Relaxed structures: Fm-3m Ni(100) on P4/mmm MnAl(001)

5 cells of Ni(100) on 4 of MnAl(001), with [031] along [100]; the film is strained by +1.8% and +1.8% in the plane and −1.9% along its normal. The learned potential PET-MAD placed the film on the substrate, for up to three pairs of terminations. DFT then relaxed up to 6 Å on each side of the interface, with the rest of the substrate held and the rest of the film rigid, and the same atoms of each slab alone.

The interface (Al16Mn16Ni35), relaxed in r2SCAN+rVV10:
67
Lattice="5.5807 0 0 0 5.5807 0 0 0 38.4" pbc="T T F"
Al 1.395 1.395 6.984
Al 4.186 1.395 6.984
Al 1.395 4.186 6.984
Al 4.186 4.186 6.984
Mn 0 0 8.745
Mn 2.79 0 8.745
Mn 0 2.79 8.745
Mn 2.79 2.79 8.745
Al 1.395 1.395 10.505
Al 4.186 1.395 10.505
Al 1.395 4.186 10.505
Al 4.186 4.186 10.505
Mn 0 0 12.265
Mn 2.79 0 12.265
Mn 0 2.79 12.265
Mn 2.79 2.79 12.265
Al 1.395 1.395 14.025
Al 4.186 1.395 14.025
Al 1.395 4.186 14.025
Al 4.186 4.186 14.025
Mn 5.573 0.013 15.786
Mn 0.014 2.8 15.787
Mn 2.798 2.778 15.786
Mn 2.776 5.572 15.787
Al 4.186 1.396 17.484
Al 1.395 4.186 17.483
Al 1.395 1.395 17.642
Al 4.185 4.186 17.603
Mn 5.188 0.319 19.62
Mn 3.179 2.467 19.62
Mn 0.312 3.175 19.619
Mn 2.473 5.187 19.627
Ni 4.186 4.186 21.33
Ni 3.089 0.871 21.51
Ni 5.279 1.925 21.51
Ni 1.921 3.098 21.512
Ni 0.865 5.281 21.517
Ni 4.734 0.257 23.179
Ni 1.394 1.399 23.175
Ni 3.634 2.54 23.178
Ni 0.252 3.637 23.18
Ni 2.537 4.739 23.18
Ni 3.068 0.841 24.866
Ni 5.299 1.955 24.866
Ni 1.951 3.072 24.866
Ni 4.184 4.189 24.891
Ni 0.837 5.305 24.865
Ni 4.742 0.282 26.566
Ni 1.394 1.399 26.566
Ni 3.626 2.515 26.566
Ni 0.278 3.631 26.566
Ni 2.51 4.747 26.566
Ni 3.068 0.84 28.267
Ni 5.3 1.956 28.267
Ni 1.952 3.073 28.267
Ni 4.184 4.189 28.267
Ni 0.836 5.305 28.267
Ni 4.742 0.282 29.968
Ni 1.394 1.399 29.968
Ni 3.626 2.515 29.968
Ni 0.278 3.631 29.968
Ni 2.51 4.747 29.968
Ni 3.068 0.84 31.669
Ni 5.3 1.956 31.669
Ni 1.952 3.073 31.669
Ni 4.184 4.189 31.669
Ni 0.836 5.305 31.669

The strained slab of Fm-3m Ni(100) alone (Ni35), relaxed in r2SCAN+rVV10:
35
Lattice="5.5807 0 0 0 5.5807 0 0 0 24" pbc="T T F"
Ni 3.071 0.863 6.958
Ni 5.303 1.979 6.958
Ni 1.955 3.095 6.958
Ni 4.187 4.211 6.958
Ni 0.839 5.327 6.958
Ni 4.745 0.305 8.587
Ni 1.397 1.421 8.587
Ni 3.629 2.537 8.587
Ni 0.281 3.653 8.587
Ni 2.513 4.769 8.587
Ni 3.071 0.863 10.304
Ni 5.303 1.979 10.304
Ni 1.955 3.095 10.304
Ni 4.187 4.211 10.304
Ni 0.839 5.327 10.304
Ni 4.745 0.305 12
Ni 1.397 1.421 12
Ni 3.629 2.537 12
Ni 0.281 3.653 12
Ni 2.513 4.769 12
Ni 3.071 0.863 13.701
Ni 5.303 1.979 13.701
Ni 1.955 3.095 13.701
Ni 4.187 4.211 13.701
Ni 0.839 5.327 13.701
Ni 4.745 0.305 15.402
Ni 1.397 1.421 15.402
Ni 3.629 2.537 15.402
Ni 0.281 3.653 15.402
Ni 2.513 4.769 15.402
Ni 3.071 0.863 17.104
Ni 5.303 1.979 17.104
Ni 1.955 3.095 17.104
Ni 4.187 4.211 17.104
Ni 0.839 5.327 17.104

The interface (Al16Mn16Ni35), relaxed in r2SCAN+rVV10:
67
Lattice="5.5807 0 0 0 5.5807 0 0 0 38.4" pbc="T T F"
Mn 0 0 6.908
Mn 2.79 0 6.908
Mn 0 2.79 6.908
Mn 2.79 2.79 6.908
Al 1.395 1.395 8.668
Al 4.186 1.395 8.668
Al 1.395 4.186 8.668
Al 4.186 4.186 8.668
Mn 0 0 10.428
Mn 2.79 0 10.428
Mn 0 2.79 10.428
Mn 2.79 2.79 10.428
Al 1.395 1.395 12.188
Al 4.186 1.395 12.188
Al 1.395 4.186 12.188
Al 4.186 4.186 12.188
Mn 0 0 13.948
Mn 2.79 0 13.948
Mn 0 2.79 13.948
Mn 2.79 2.79 13.948
Al 1.391 1.39 15.711
Al 4.181 1.395 15.71
Al 1.396 4.18 15.711
Al 4.186 4.186 15.71
Mn 2.79 2.791 17.425
Mn 5.579 5.568 17.423
Mn 2.782 0.003 17.585
Mn 5.572 2.777 17.577
Al 1.067 0.998 19.479
Al 3.761 1.696 19.488
Al 1.76 3.882 19.465
Al 4.464 4.574 19.471
Ni 2.767 5.576 21.053
Ni 5.039 1.08 21.323
Ni 1.68 2.267 21.326
Ni 3.857 3.309 21.32
Ni 0.5 4.481 21.324
Ni 1.127 0.551 22.983
Ni 3.326 1.64 22.984
Ni 5.559 2.785 22.986
Ni 2.213 3.937 22.982
Ni 4.411 5.019 22.983
Ni 5.001 1.108 24.664
Ni 1.654 2.228 24.664
Ni 3.882 3.343 24.664
Ni 0.536 4.461 24.664
Ni 2.768 5.576 24.692
Ni 1.093 0.551 26.364
Ni 3.326 1.668 26.364
Ni 5.558 2.784 26.364
Ni 2.21 3.9 26.364
Ni 4.442 5.016 26.364
Ni 5 1.11 28.065
Ni 1.652 2.226 28.065
Ni 3.884 3.342 28.065
Ni 0.535 4.458 28.065
Ni 2.768 5.574 28.065
Ni 1.093 0.551 29.766
Ni 3.326 1.668 29.766
Ni 5.558 2.784 29.766
Ni 2.21 3.9 29.766
Ni 4.442 5.016 29.766
Ni 5 1.11 31.467
Ni 1.652 2.226 31.467
Ni 3.884 3.342 31.467
Ni 0.535 4.458 31.467
Ni 2.768 5.574 31.467
